Relaxed structures from a DFT study of F on C's site at the Si core of the basal 30° Shockley partial in SiC (P63mc)

They can include metastable forms and reference structures, such as a clean host or a free molecule. Learned potentials proposed many of the starting structures, and made any amorphous part.

The defect in the perfect supercell (C447FSi448, charge +2, net moment 1 μB), relaxed in r2SCAN:
896
Lattice="18.6574 -20.1532 -1.5388 18.6574 20.1532 1.5388 0 0 12.3107" pbc="T T T"
Si 17.754 -17.625 0.01
C 17.771 -15.743 0.004
Si 15.987 -15.11 0.003
Si 21.327 -15.104 0.006
C 15.993 -13.227 0.003
C 21.323 -13.224 0.003
Si 14.213 -12.593 0.002
Si 19.546 -12.589 0.003
Si 24.88 -12.589 0.003
C 14.215 -10.701 0.001
C 19.546 -10.7 0.002
C 24.876 -10.699 0.002
Si 10.661 -10.077 0.001
Si 15.991 -10.074 0.002
Si 21.323 -10.072 0.002
Si 26.654 -10.075 0.001
C 10.661 -8.188 0.001
C 15.992 -8.188 0.001
C 21.322 -8.187 0.001
C 26.652 -8.188 0
Si 7.109 -7.56 0
Si 12.438 -7.557 0.001
Si 17.768 -7.555 0.001
Si 23.099 -7.555 0.001
Si 28.428 -7.558 -0.001
C 7.106 -5.662 0.001
C 12.437 -5.663 0.001
C 17.768 -5.662 0.001
C 23.099 -5.662 0
C 28.429 -5.663 -0.002
Si 5.334 -5.044 -0.003
Si 10.663 -5.04 0.001
Si 15.992 -5.038 0.001
Si 21.322 -5.037 0.001
Si 26.65 -5.039 -0.001
Si 31.977 -5.044 -0.004
C 10.661 -3.15 0.002
C 15.992 -3.15 0.001
C 21.322 -3.15 0
C 26.652 -3.15 -0.001
C 31.982 -3.152 -0.003
C 5.325 -3.147 0.002
Si 3.558 -2.526 -0.007
Si 8.889 -2.52 0.002
Si 14.216 -2.519 0.001
Si 19.545 -2.519 0.001
Si 24.874 -2.519 0
Si 30.2 -2.521 -0.002
C 3.543 -0.62 0.013
C 8.886 -0.624 0.003
C 14.215 -0.625 0.002
C 19.546 -0.625 0.001
C 24.876 -0.624 0
C 30.206 -0.625 0
C 35.516 -0.642 -0.013
Si 5.361 0.01 0.002
Si 10.668 0 0.002
Si 15.994 -0.001 0.001
Si 21.322 -0.001 0
Si 26.65 0 0
Si 31.974 0 -0.001
C 15.104 -15.738 1.542
C 20.437 -15.729 1.547
Si 18.657 -15.104 1.546
C 13.326 -13.226 1.54
C 18.657 -13.224 1.542
C 23.99 -13.221 1.543
Si 16.878 -12.59 1.542
Si 22.214 -12.588 1.543
C 11.549 -10.7 1.539
C 16.88 -10.7 1.541
C 22.211 -10.699 1.541
Si 13.325 -10.075 1.54
Si 18.657 -10.073 1.541
Si 23.989 -10.073 1.541
C 7.995 -8.188 1.539
C 13.326 -8.188 1.54
C 18.657 -8.188 1.54
C 23.987 -8.187 1.54
C 29.317 -8.189 1.538
Si 9.774 -7.558 1.539
Si 15.103 -7.556 1.54
Si 20.434 -7.555 1.54
Si 25.764 -7.556 1.539
C 9.772 -5.662 1.54
C 15.103 -5.662 1.54
C 20.434 -5.662 1.54
C 25.764 -5.662 1.538
C 31.094 -5.664 1.536
Si 7.999 -5.041 1.54
Si 13.327 -5.039 1.54
Si 18.657 -5.038 1.54
Si 23.986 -5.038 1.539
Si 29.314 -5.04 1.537
C 13.326 -3.15 1.54
C 18.657 -3.15 1.54
C 29.317 -3.151 1.537
C 7.995 -3.15 1.54
C 23.987 -3.15 1.539
Si 6.225 -2.522 1.541
Si 11.552 -2.519 1.54
Si 16.881 -2.519 1.54
Si 22.21 -2.519 1.539
Si 27.537 -2.519 1.538
Si 32.861 -2.522 1.535
C 6.222 -0.623 1.545
C 11.55 -0.624 1.541
C 16.88 -0.625 1.54
C 22.211 -0.624 1.539
C 27.541 -0.625 1.538
C 32.877 -0.626 1.538
Si 8.011 0.003 1.542
Si 13.33 -0.001 1.54
Si 18.658 -0.001 1.539
Si 23.986 -0.001 1.539
Si 29.313 0 1.538
Si 34.637 0.01 1.536
C 7.999 1.89 1.543
C 13.328 1.888 1.54
C 18.657 1.888 1.539
C 23.988 1.888 1.539
C 29.318 1.888 1.539
C 34.65 1.887 1.541
Si 9.781 2.522 1.541
Si 15.106 2.518 1.54
Si 20.434 2.518 1.539
Si 25.762 2.519 1.539
Si 31.089 2.522 1.539
Si 4.483 2.555 1.546
C 4.45 4.431 1.544
C 9.775 4.415 1.541
C 15.104 4.413 1.539
C 20.434 4.413 1.538
C 25.765 4.414 1.539
C 31.095 4.414 1.54
Si 8.002 5.044 1.542
Si 13.328 5.036 1.54
Si 18.657 5.034 1.538
Si 23.987 5.036 1.539
Si 29.315 5.039 1.54
C 7.997 6.929 1.541
C 13.326 6.925 1.539
C 18.657 6.925 1.538
C 23.988 6.926 1.538
C 29.318 6.927 1.54
Si 11.551 7.557 1.54
Si 16.88 7.552 1.538
Si 22.211 7.553 1.538
Si 27.54 7.557 1.539
C 16.879 9.449 1.537
C 11.549 9.452 1.539
C 22.211 9.45 1.537
C 27.541 9.452 1.539
Si 13.325 10.072 1.538
Si 18.656 10.065 1.536
Si 23.988 10.071 1.538
C 13.324 11.963 1.537
C 18.655 11.959 1.533
C 23.987 11.964 1.538
Si 15.099 12.587 1.535
Si 20.435 12.577 1.534
C 15.101 14.487 1.534
C 20.431 14.48 1.533
Si 18.641 15.052 1.511
C 18.634 16.949 1.499
Si 16.856 17.603 1.522
C 18.659 -18.22 1.558
Si 20.447 -17.604 1.564
Si 2.921 0.122 1.583
C 2.678 1.931 1.553
Si 18.567 -20.033 1.772
F 19.358 19.181 2.733
Si 19.52 17.382 3.03
Si 17.751 -17.598 3.112
C 17.766 -15.722 3.089
Si 15.984 -15.103 3.083
Si 21.328 -15.102 3.087
C 15.99 -13.222 3.081
C 21.323 -13.222 3.082
Si 14.211 -12.59 3.08
Si 19.546 -12.588 3.082
Si 24.88 -12.589 3.082
C 14.214 -10.699 3.079
C 19.545 -10.699 3.08
C 24.876 -10.698 3.08
Si 10.661 -10.077 3.078
Si 15.991 -10.073 3.08
Si 21.323 -10.072 3.08
Si 26.654 -10.075 3.079
C 10.661 -8.188 3.078
C 15.991 -8.188 3.079
C 21.322 -8.187 3.079
C 26.652 -8.187 3.078
Si 7.109 -7.561 3.078
Si 12.438 -7.557 3.079
Si 17.768 -7.555 3.079
Si 23.099 -7.555 3.078
Si 28.428 -7.558 3.077
C 7.106 -5.662 3.078
C 12.438 -5.663 3.079
C 17.768 -5.662 3.079
C 23.099 -5.662 3.078
C 28.429 -5.663 3.076
Si 5.335 -5.045 3.08
Si 10.663 -5.04 3.079
Si 15.992 -5.038 3.079
Si 21.322 -5.037 3.078
Si 26.65 -5.039 3.077
Si 31.977 -5.043 3.074
C 5.326 -3.15 3.076
C 10.661 -3.15 3.079
C 15.992 -3.15 3.079
C 26.652 -3.15 3.077
C 31.983 -3.151 3.074
C 21.322 -3.15 3.078
Si 3.559 -2.53 3.086
Si 8.889 -2.52 3.08
Si 14.216 -2.519 3.079
Si 19.545 -2.519 3.078
Si 24.874 -2.519 3.077
Si 30.2 -2.52 3.076
C 3.574 -0.629 3.112
C 8.887 -0.624 3.082
C 14.215 -0.625 3.079
C 19.546 -0.625 3.078
C 24.876 -0.624 3.077
C 30.207 -0.625 3.076
C 35.55 -0.62 3.071
Si 5.377 0.01 3.096
Si 10.668 0 3.08
Si 15.994 -0.001 3.079
Si 21.322 -0.001 3.078
Si 26.65 0 3.077
Si 31.976 0.002 3.076
C 5.339 1.894 3.086
C 10.663 1.889 3.08
C 15.992 1.887 3.079
C 21.323 1.888 3.078
C 26.653 1.888 3.077
C 31.984 1.888 3.078
Si 7.125 2.528 3.085
Si 12.443 2.519 3.079
Si 17.77 2.517 3.078
Si 23.098 2.518 3.078
Si 28.426 2.52 3.078
Si 33.751 2.527 3.082
C 7.111 4.418 3.082
C 12.439 4.414 3.079
C 17.769 4.413 3.078
C 23.1 4.413 3.078
C 28.43 4.414 3.078
Si 10.665 5.039 3.08
Si 15.993 5.035 3.078
Si 21.322 5.035 3.077
Si 26.651 5.038 3.078
Si 31.979 5.042 3.079
Si 5.341 5.052 3.087
C 10.662 6.927 3.079
C 15.992 6.925 3.077
C 21.323 6.925 3.077
C 26.653 6.926 3.078
Si 8.887 7.56 3.08
Si 14.215 7.554 3.078
Si 19.546 7.552 3.076
Si 24.876 7.555 3.077
Si 30.205 7.559 3.079
C 19.545 9.45 3.075
C 8.884 9.453 3.079
C 14.213 9.45 3.077
C 24.876 9.452 3.077
Si 10.661 10.076 3.078
Si 15.989 10.068 3.076
Si 21.323 10.067 3.076
Si 26.654 10.074 3.078
C 15.989 11.96 3.074
C 21.322 11.961 3.076
Si 12.435 12.592 3.076
Si 17.764 12.577 3.074
Si 23.102 12.586 3.076
C 17.764 14.48 3.07
C 23.1 14.49 3.076
Si 15.983 15.101 3.073
Si 21.327 15.078 3.074
C 15.99 17.003 3.073
C 21.312 17.009 3.072
Si 18.647 -20.144 4.649
C 18.658 -18.26 4.627
Si 20.437 -17.622 4.63
C 15.102 -15.736 4.62
C 20.435 -15.735 4.622
Si 18.659 -15.101 4.627
C 13.326 -13.225 4.618
C 18.658 -13.221 4.622
C 23.989 -13.224 4.62
Si 16.878 -12.589 4.62
Si 22.214 -12.588 4.621
C 11.549 -10.7 4.617
C 16.88 -10.699 4.619
C 22.211 -10.698 4.619
Si 13.325 -10.075 4.618
Si 18.657 -10.073 4.619
Si 23.988 -10.073 4.619
C 7.995 -8.188 4.617
C 13.326 -8.188 4.618
C 18.657 -8.188 4.618
C 23.987 -8.187 4.617
C 29.317 -8.188 4.615
Si 9.774 -7.558 4.617
Si 15.103 -7.556 4.618
Si 20.434 -7.555 4.618
Si 25.763 -7.556 4.617
C 9.772 -5.663 4.617
C 15.103 -5.662 4.618
C 20.434 -5.662 4.617
C 25.764 -5.662 4.616
C 31.094 -5.663 4.613
Si 7.999 -5.042 4.618
Si 13.327 -5.039 4.618
Si 18.657 -5.038 4.617
Si 23.986 -5.038 4.616
Si 29.314 -5.04 4.614
C 7.995 -3.151 4.617
C 13.326 -3.15 4.618
C 18.657 -3.15 4.617
C 29.317 -3.151 4.614
C 23.987 -3.15 4.616
Si 6.225 -2.523 4.621
Si 11.552 -2.519 4.618
Si 16.881 -2.519 4.618
Si 22.21 -2.519 4.617
Si 27.537 -2.519 4.615
Si 32.865 -2.522 4.613
C 0.907 -0.629 4.647
C 6.23 -0.625 4.63
C 11.551 -0.625 4.619
C 16.88 -0.625 4.617
C 22.211 -0.624 4.617
C 27.541 -0.624 4.615
C 32.871 -0.625 4.613
Si 2.682 0.016 4.645
Si 8.012 0.002 4.624
Si 13.33 -0.001 4.618
Si 18.658 -0.001 4.617
Si 23.986 -0.001 4.616
Si 29.313 0 4.615
Si 34.63 0.01 4.634
C 2.67 1.893 4.626
C 8.001 1.889 4.622
C 13.328 1.888 4.618
C 18.657 1.888 4.617
C 23.988 1.888 4.616
C 29.318 1.888 4.616
C 34.648 1.893 4.621
Si 4.455 2.531 4.628
Si 9.781 2.522 4.62
Si 15.106 2.518 4.617
Si 20.434 2.518 4.617
Si 25.762 2.519 4.616
Si 31.089 2.523 4.617
C 4.444 4.419 4.621
C 9.775 4.415 4.619
C 15.104 4.413 4.617
C 20.434 4.413 4.616
C 25.765 4.414 4.617
C 31.095 4.415 4.618
Si 8.002 5.043 4.621
Si 13.329 5.037 4.617
Si 18.657 5.034 4.616
Si 23.987 5.036 4.616
Si 29.315 5.04 4.617
C 7.997 6.929 4.619
C 13.326 6.926 4.617
C 18.657 6.925 4.616
C 23.988 6.926 4.616
C 29.318 6.927 4.617
Si 11.551 7.557 4.617
Si 16.88 7.553 4.616
Si 22.211 7.553 4.616
Si 27.54 7.557 4.617
C 16.88 9.45 4.615
C 11.549 9.452 4.617
C 22.211 9.451 4.615
C 27.541 9.453 4.617
Si 13.325 10.072 4.616
Si 18.656 10.066 4.615
Si 23.988 10.072 4.616
C 13.325 11.964 4.614
C 18.656 11.961 4.613
C 23.987 11.965 4.616
Si 15.099 12.588 4.614
Si 20.434 12.581 4.615
C 15.101 14.489 4.612
C 20.433 14.486 4.615
Si 18.652 15.078 4.614
C 18.657 17.01 4.601
Si 16.869 17.627 4.611
C 15.994 17.004 6.147
Si 17.761 -17.623 6.163
C 17.768 -15.736 6.162
Si 15.988 -15.108 6.159
Si 21.327 -15.107 6.161
C 15.991 -13.225 6.158
C 21.323 -13.225 6.16
Si 14.212 -12.592 6.157
Si 19.547 -12.589 6.16
Si 24.879 -12.591 6.158
C 14.215 -10.7 6.157
C 19.546 -10.699 6.159
C 24.876 -10.699 6.157
Si 10.661 -10.077 6.156
Si 15.991 -10.074 6.158
Si 21.323 -10.073 6.158
Si 26.653 -10.075 6.156
C 10.661 -8.188 6.156
C 15.991 -8.188 6.157
C 21.322 -8.187 6.157
C 26.652 -8.188 6.155
Si 7.109 -7.56 6.156
Si 12.438 -7.557 6.157
Si 17.768 -7.555 6.157
Si 23.099 -7.555 6.156
Si 28.428 -7.558 6.154
C 7.107 -5.663 6.156
C 12.438 -5.663 6.157
C 17.768 -5.662 6.157
C 23.099 -5.662 6.155
C 28.429 -5.663 6.153
Si 5.334 -5.044 6.156
Si 10.663 -5.04 6.157
Si 15.992 -5.038 6.157
Si 21.322 -5.037 6.156
Si 26.65 -5.039 6.154
Si 31.978 -5.043 6.151
C 5.331 -3.15 6.156
C 10.661 -3.151 6.157
C 15.992 -3.15 6.156
C 26.652 -3.15 6.154
C 31.983 -3.151 6.15
C 21.322 -3.15 6.156
Si 3.561 -2.522 6.16
Si 8.889 -2.52 6.158
Si 14.216 -2.519 6.157
Si 19.545 -2.519 6.156
Si 24.874 -2.519 6.155
Si 30.201 -2.52 6.152
C 3.56 -0.624 6.167
C 8.888 -0.625 6.161
C 14.215 -0.625 6.157
C 19.546 -0.625 6.156
C 24.876 -0.624 6.155
C 30.205 -0.625 6.153
C 35.538 -0.625 6.155
Si 5.342 0.004 6.166
Si 10.668 0 6.159
Si 15.994 -0.001 6.157
Si 21.322 -0.001 6.155
Si 26.65 0 6.154
Si 31.974 0.001 6.156
C 5.334 1.89 6.162
C 10.663 1.888 6.159
C 15.992 1.887 6.156
C 21.323 1.888 6.155
C 26.653 1.888 6.155
C 31.982 1.888 6.156
Si 7.116 2.524 6.161
Si 12.443 2.519 6.157
Si 17.77 2.517 6.156
Si 23.098 2.518 6.155
Si 28.426 2.52 6.155
Si 33.749 2.528 6.162
C 7.109 4.416 6.159
C 12.439 4.414 6.157
C 17.769 4.413 6.155
C 23.1 4.413 6.155
C 28.43 4.414 6.156
Si 5.337 5.045 6.161
Si 10.665 5.039 6.158
Si 15.993 5.035 6.155
Si 21.322 5.035 6.155
Si 26.651 5.038 6.155
Si 31.978 5.043 6.158
C 10.662 6.927 6.157
C 15.992 6.925 6.155
C 21.323 6.925 6.155
C 26.653 6.926 6.155
Si 8.887 7.56 6.158
Si 14.215 7.555 6.155
Si 19.546 7.552 6.154
Si 24.876 7.556 6.155
Si 30.204 7.559 6.157
C 19.546 9.45 6.153
C 8.884 9.453 6.157
C 14.214 9.451 6.154
C 24.876 9.452 6.155
Si 10.661 10.076 6.155
Si 15.99 10.07 6.154
Si 21.323 10.069 6.154
Si 26.654 10.074 6.155
C 15.991 11.963 6.152
C 21.323 11.963 6.154
Si 12.435 12.593 6.153
Si 17.766 12.584 6.152
Si 23.101 12.59 6.155
C 17.766 14.489 6.151
C 23.099 14.49 6.155
Si 15.985 15.107 6.15
Si 21.326 15.104 6.157
C 21.322 17.005 6.154
Si 19.552 17.623 6.157
C 18.658 -18.268 7.699
Si 20.437 -17.626 7.696
C 15.103 -15.739 7.698
C 20.435 -15.739 7.7
Si 18.659 -15.109 7.699
C 13.326 -13.226 7.696
C 18.657 -13.227 7.699
C 23.989 -13.225 7.697
Si 16.879 -12.591 7.697
Si 22.213 -12.59 7.698
C 11.549 -10.701 7.695
C 16.88 -10.701 7.696
C 22.211 -10.7 7.697
Si 13.326 -10.076 7.696
Si 18.657 -10.073 7.697
Si 23.988 -10.073 7.696
C 7.995 -8.188 7.694
C 13.326 -8.188 7.696
C 18.657 -8.188 7.696
C 23.987 -8.187 7.695
C 29.317 -8.189 7.693
Si 9.774 -7.558 7.695
Si 15.103 -7.556 7.696
Si 20.434 -7.555 7.696
Si 25.764 -7.556 7.694
C 9.772 -5.663 7.695
C 15.103 -5.663 7.696
C 20.434 -5.662 7.695
C 25.764 -5.662 7.694
C 31.093 -5.664 7.689
Si 7.999 -5.041 7.695
Si 13.327 -5.039 7.696
Si 18.657 -5.038 7.695
Si 23.986 -5.038 7.694
Si 29.314 -5.04 7.691
C 7.996 -3.15 7.696
C 13.326 -3.151 7.696
C 18.657 -3.15 7.695
C 29.317 -3.151 7.691
C 23.987 -3.15 7.694
Si 6.225 -2.521 7.696
Si 11.552 -2.52 7.696
Si 16.881 -2.519 7.695
Si 22.21 -2.519 7.694
Si 27.537 -2.519 7.692
Si 32.864 -2.523 7.689
C 0.894 -0.63 7.697
C 6.221 -0.624 7.701
C 11.551 -0.625 7.697
C 16.881 -0.625 7.695
C 22.211 -0.624 7.694
C 27.54 -0.625 7.693
C 32.868 -0.626 7.691
Si 2.672 0.004 7.703
Si 8.003 0.001 7.699
Si 13.33 -0.001 7.696
Si 18.658 -0.001 7.695
Si 23.986 -0.001 7.694
Si 29.311 0 7.692
Si 34.635 0.002 7.692
C 2.667 1.888 7.701
C 7.998 1.889 7.698
C 13.328 1.888 7.696
C 18.658 1.887 7.694
C 23.988 1.888 7.694
C 29.317 1.888 7.694
C 34.648 1.889 7.696
Si 4.449 2.526 7.7
Si 9.779 2.521 7.697
Si 15.106 2.518 7.695
Si 20.434 2.518 7.694
Si 25.762 2.519 7.694
Si 31.088 2.522 7.695
C 4.443 4.416 7.698
C 9.774 4.414 7.696
C 15.104 4.413 7.694
C 20.434 4.413 7.694
C 25.765 4.414 7.694
C 31.095 4.414 7.696
Si 8.001 5.042 7.697
Si 13.329 5.037 7.695
Si 18.657 5.034 7.694
Si 23.987 5.036 7.694
Si 29.315 5.039 7.695
C 7.996 6.928 7.696
C 13.327 6.926 7.694
C 18.657 6.925 7.693
C 23.988 6.926 7.694
C 29.318 6.927 7.695
Si 11.551 7.557 7.695
Si 16.88 7.553 7.693
Si 22.211 7.553 7.693
Si 27.54 7.557 7.694
C 11.549 9.452 7.694
C 16.88 9.45 7.692
C 22.211 9.451 7.693
C 27.541 9.452 7.694
Si 13.325 10.073 7.693
Si 18.657 10.068 7.692
Si 23.988 10.072 7.693
C 13.325 11.964 7.692
C 18.657 11.962 7.69
C 23.988 11.964 7.693
Si 15.1 12.59 7.69
Si 20.434 12.588 7.692
C 15.101 14.489 7.688
C 20.433 14.489 7.691
Si 18.656 15.104 7.69
C 18.655 17.001 7.683
Si 16.875 17.629 7.69
Si 17.757 -17.628 9.223
C 17.772 -15.745 9.243
Si 15.987 -15.112 9.237
Si 21.326 -15.108 9.236
C 15.993 -13.229 9.236
C 21.323 -13.227 9.238
Si 14.213 -12.594 9.235
Si 19.546 -12.591 9.237
Si 24.88 -12.59 9.234
C 14.215 -10.701 9.234
C 19.546 -10.701 9.236
C 24.876 -10.699 9.234
Si 10.661 -10.077 9.234
Si 15.991 -10.075 9.235
Si 21.323 -10.073 9.235
Si 26.654 -10.075 9.234
C 10.661 -8.188 9.234
C 15.992 -8.188 9.235
C 21.322 -8.188 9.234
C 26.652 -8.188 9.233
Si 7.109 -7.56 9.233
Si 12.438 -7.557 9.234
Si 17.768 -7.555 9.235
Si 23.099 -7.555 9.234
Si 28.428 -7.558 9.232
C 7.107 -5.663 9.234
C 12.437 -5.663 9.234
C 17.768 -5.662 9.234
C 23.099 -5.662 9.233
C 28.429 -5.663 9.231
Si 5.334 -5.044 9.231
Si 10.663 -5.04 9.234
Si 15.992 -5.038 9.234
Si 21.322 -5.037 9.234
Si 26.65 -5.039 9.232
Si 31.976 -5.044 9.228
C 5.33 -3.15 9.234
C 10.661 -3.15 9.235
C 15.992 -3.15 9.234
C 21.322 -3.15 9.233
C 26.652 -3.15 9.232
C 31.98 -3.153 9.227
Si 3.559 -2.523 9.229
Si 8.888 -2.52 9.235
Si 14.216 -2.519 9.234
Si 19.545 -2.519 9.234
Si 24.874 -2.519 9.233
Si 30.199 -2.521 9.23
C 3.553 -0.625 9.244
C 8.885 -0.625 9.237
C 14.216 -0.625 9.235
C 19.546 -0.625 9.234
C 24.876 -0.624 9.233
C 30.202 -0.626 9.231
C 35.533 -0.629 9.227
Si 5.337 0.003 9.236
Si 10.667 0 9.236
Si 15.994 -0.001 9.234
Si 21.322 -0.001 9.233
Si 26.65 -0.001 9.232
Si 31.97 0 9.227
Si 37.302 0.001 9.204
C 5.332 1.889 9.238
C 10.663 1.888 9.235
C 15.992 1.887 9.234
C 21.323 1.888 9.233
C 26.653 1.888 9.233
C 31.982 1.887 9.233
Si 7.115 2.524 9.236
Si 12.442 2.519 9.234
Si 17.77 2.518 9.233
Si 23.099 2.518 9.233
Si 28.426 2.52 9.233
Si 33.751 2.525 9.231
C 7.109 4.415 9.236
C 12.439 4.413 9.234
C 17.769 4.413 9.233
C 23.1 4.413 9.233
C 28.43 4.414 9.234
Si 5.336 5.044 9.236
Si 10.665 5.039 9.234
Si 15.993 5.035 9.233
Si 21.322 5.035 9.232
Si 26.651 5.038 9.233
Si 31.979 5.041 9.235
C 10.662 6.927 9.234
C 15.992 6.925 9.232
C 21.323 6.925 9.232
C 26.653 6.926 9.233
Si 8.887 7.56 9.234
Si 14.215 7.555 9.233
Si 19.546 7.552 9.231
Si 24.876 7.556 9.233
Si 30.205 7.559 9.234
C 19.546 9.449 9.23
C 8.884 9.453 9.234
C 14.214 9.451 9.232
C 24.876 9.452 9.232
Si 10.661 10.075 9.233
Si 15.99 10.07 9.231
Si 21.323 10.069 9.231
Si 26.653 10.074 9.233
C 15.99 11.962 9.229
C 21.322 11.963 9.23
Si 12.434 12.592 9.23
Si 17.765 12.585 9.227
Si 23.101 12.59 9.232
C 17.765 14.485 9.223
C 23.099 14.49 9.232
Si 15.986 15.106 9.226
Si 21.325 15.106 9.231
C 15.989 16.999 9.225
C 21.322 17.002 9.232
Si 19.547 17.623 9.225
Si 34.613 0 10.746
C 18.67 -18.298 10.797
Si 20.447 -17.625 10.769
C 15.103 -15.74 10.775
C 20.433 -15.744 10.779
Si 18.658 -15.108 10.778
C 13.327 -13.227 10.774
C 18.658 -13.228 10.776
C 23.99 -13.222 10.774
Si 16.879 -12.592 10.774
Si 22.214 -12.589 10.774
C 11.55 -10.701 10.773
C 16.88 -10.701 10.774
C 22.211 -10.699 10.774
Si 13.326 -10.076 10.773
Si 18.657 -10.073 10.774
Si 23.989 -10.073 10.773
C 7.995 -8.188 10.772
C 13.326 -8.189 10.773
C 18.657 -8.188 10.773
C 23.987 -8.187 10.773
C 29.317 -8.189 10.771
Si 9.774 -7.558 10.773
Si 15.103 -7.556 10.773
Si 20.433 -7.555 10.773
Si 25.764 -7.556 10.772
C 9.772 -5.662 10.773
C 15.103 -5.663 10.773
C 20.433 -5.662 10.773
C 25.764 -5.662 10.771
C 31.094 -5.664 10.768
Si 7.998 -5.041 10.772
Si 13.327 -5.039 10.773
Si 18.657 -5.038 10.773
Si 23.986 -5.038 10.772
Si 29.314 -5.041 10.77
C 13.326 -3.15 10.773
C 18.657 -3.15 10.773
C 29.317 -3.151 10.77
C 7.994 -3.15 10.774
C 23.987 -3.15 10.772
Si 6.224 -2.522 10.771
Si 11.552 -2.519 10.774
Si 16.881 -2.519 10.773
Si 22.21 -2.519 10.772
Si 27.537 -2.519 10.771
Si 32.858 -2.527 10.765
C 0.887 -0.641 10.751
C 6.219 -0.625 10.775
C 11.55 -0.625 10.774
C 16.881 -0.625 10.773
C 22.211 -0.624 10.772
C 27.541 -0.625 10.772
C 32.86 -0.63 10.767
Si 2.668 0.011 10.769
Si 8.006 0.002 10.775
Si 13.33 -0.001 10.774
Si 18.658 -0.001 10.772
Si 23.986 -0.001 10.772
Si 29.313 0 10.771
C 2.666 1.888 10.778
C 7.998 1.889 10.775
C 13.328 1.888 10.773
C 18.658 1.887 10.772
C 23.988 1.888 10.772
C 29.318 1.888 10.772
C 34.647 1.884 10.774
Si 4.452 2.528 10.773
Si 9.78 2.521 10.774
Si 15.106 2.518 10.773
Si 20.434 2.518 10.772
Si 25.762 2.519 10.772
Si 31.089 2.521 10.772
C 4.443 4.416 10.777
C 9.774 4.415 10.774
C 15.104 4.413 10.772
C 20.434 4.413 10.771
C 25.765 4.414 10.772
C 31.095 4.414 10.774
Si 8.002 5.042 10.773
Si 13.328 5.036 10.772
Si 18.657 5.034 10.771
Si 23.987 5.036 10.772
Si 29.315 5.039 10.773
C 7.997 6.928 10.774
C 13.326 6.925 10.772
C 18.657 6.925 10.771
C 23.988 6.926 10.771
C 29.318 6.926 10.773
Si 11.551 7.557 10.772
Si 16.88 7.552 10.771
Si 22.211 7.553 10.771
Si 27.54 7.557 10.772
C 16.879 9.449 10.77
C 11.549 9.452 10.772
C 22.211 9.45 10.77
C 27.541 9.452 10.772
Si 13.325 10.072 10.771
Si 18.657 10.066 10.768
Si 23.988 10.072 10.771
C 13.324 11.963 10.769
C 18.657 11.958 10.765
C 23.988 11.964 10.771
Si 15.098 12.587 10.766
Si 20.433 12.585 10.768
C 15.098 14.485 10.763
C 20.432 14.487 10.768
Si 18.653 15.096 10.759
C 18.651 16.993 10.758
Si 16.871 17.624 10.761
Si 37.19 0.037 12.102
C 5.335 1.894 12.316
C 10.663 1.888 12.313
C 15.992 1.887 12.311
C 21.323 1.888 12.311
C 26.653 1.888 12.311
C 31.983 1.887 12.311
Si 7.122 2.527 12.313
Si 12.443 2.519 12.312
Si 17.77 2.518 12.311
Si 23.098 2.518 12.311
Si 28.426 2.52 12.311
Si 33.75 2.525 12.311
C 7.11 4.417 12.313
C 12.439 4.414 12.312
C 17.769 4.413 12.31
C 23.1 4.413 12.31
C 28.43 4.414 12.311
Si 10.665 5.039 12.312
Si 15.993 5.035 12.311
Si 21.322 5.035 12.31
Si 26.651 5.038 12.311
Si 31.979 5.041 12.312
Si 5.34 5.05 12.31
C 10.662 6.927 12.312
C 15.991 6.925 12.31
C 21.323 6.925 12.31
C 26.653 6.926 12.311
Si 8.887 7.56 12.312
Si 14.215 7.554 12.31
Si 19.546 7.552 12.309
Si 24.876 7.555 12.31
Si 30.205 7.559 12.312
C 14.213 9.449 12.309
C 19.545 9.449 12.308
C 8.884 9.453 12.312
C 24.876 9.452 12.31
Si 10.661 10.075 12.31
Si 15.988 10.066 12.308
Si 21.323 10.067 12.308
Si 26.653 10.074 12.311
C 15.987 11.958 12.306
C 21.323 11.96 12.307
Si 12.435 12.592 12.308
Si 17.762 12.573 12.299
Si 23.101 12.589 12.309
C 17.757 14.469 12.29
C 23.098 14.49 12.31
Si 15.981 15.098 12.3
Si 21.325 15.101 12.305
C 15.983 16.993 12.298
C 21.32 17.003 12.309
Si 19.544 17.602 12.284
